Relaxed structures: In0.1875Ga0.8125As0.125Sb0.875/In0.1875Al0.8125As on In0.625Al0.375As(001)

Each layer is strained to the substrate's lattice, and an alloy is one quasirandom cell.

A superlattice of the two layers (Al20As28Ga20In8Sb20), relaxed in r2SCAN:
96
Lattice="8.3835 0 0 0 8.3835 0 0 0 35.6158" pbc="T T T"
Ga 4.202 4.197 0.741
Ga 8.379 4.166 0.733
Ga 4.268 0.009 0.849
In 8.297 0.029 0.87
Sb 2.106 4.169 2.297
Sb 6.281 4.181 2.303
As 6.175 0.033 2.437
Sb 2.193 0.025 2.457
Ga 6.262 6.348 3.8
Ga 6.185 2.064 3.893
Ga 2.1 6.234 3.889
Ga 2.202 2.154 3.984
As 4.214 2.184 5.416
Sb 8.366 2.156 5.411
Sb 4.206 6.206 5.416
Sb 8.354 6.223 5.398
In 4.192 0.093 7.007
Ga 4.211 4.102 6.977
Ga 8.362 4.189 7.063
In 0.004 8.377 7.112
Sb 2.127 4.174 8.62
Sb 6.254 4.173 8.63
Sb 2.127 0.008 8.841
Sb 6.261 0.007 8.839
Ga 2.118 2.143 10.319
Ga 6.272 2.153 10.303
Ga 2.135 6.234 10.304
Ga 6.256 6.223 10.288
Sb 8.374 2.178 11.836
Sb 8.375 6.196 11.843
Sb 4.208 2.096 11.915
Sb 4.209 6.29 11.921
Ga 4.271 0.004 13.54
Ga 4.188 4.191 13.453
Ga 8.381 4.169 13.501
In 8.284 0.013 13.557
Sb 2.126 4.166 15.045
Sb 6.25 4.177 15.034
Sb 2.187 0.02 15.135
As 6.171 0.026 15.13
Ga 6.235 6.36 16.516
Ga 6.156 2.038 16.61
Ga 2.121 6.257 16.608
Ga 2.228 2.119 16.704
Sb 8.362 2.16 18.075
Sb 8.348 6.216 18.076
As 4.215 2.09 18.185
Sb 4.206 6.287 18.171
Al 4.193 0.091 19.673
Al 4.213 4.092 19.657
In 0.001 0 19.777
Al 8.356 4.181 19.754
As 2.132 4.173 21.062
As 6.245 4.171 21.106
As 2.234 0.019 21.175
As 6.151 0.018 21.18
Al 2.147 2.115 22.495
Al 6.235 2.106 22.51
Al 2.168 6.269 22.458
Al 6.215 6.275 22.473
As 0.003 2.096 23.733
As 0.003 6.286 23.688
As 4.187 2.109 23.944
As 4.188 6.275 23.934
In 0.001 4.203 25.291
Al 4.191 4.194 25.311
In 0.003 8.372 25.289
Al 4.189 8.382 25.316
As 2.203 4.196 26.761
As 6.182 4.196 26.76
As 2.189 8.381 26.781
As 6.195 8.381 26.78
Al 2.142 2.11 28.112
Al 6.244 2.111 28.115
Al 2.143 6.276 28.116
Al 6.242 6.275 28.119
As 0.004 2.196 29.39
As 0.004 6.191 29.39
As 4.19 2.093 29.538
As 4.19 6.294 29.537
In 0.003 0.001 30.86
Al 0.009 4.194 30.86
Al 4.187 4.196 30.885
Al 4.193 8.382 30.907
As 6.284 4.198 32.227
As 2.106 4.198 32.263
As 2.185 8.382 32.343
As 6.204 8.382 32.337
Al 2.128 2.109 33.648
Al 6.265 2.127 33.616
Al 6.275 6.262 33.635
Al 2.119 6.281 33.665
As 8.373 2.159 34.919
As 4.214 2.093 35.026
As 8.373 6.227 34.968
As 4.214 6.303 35.033
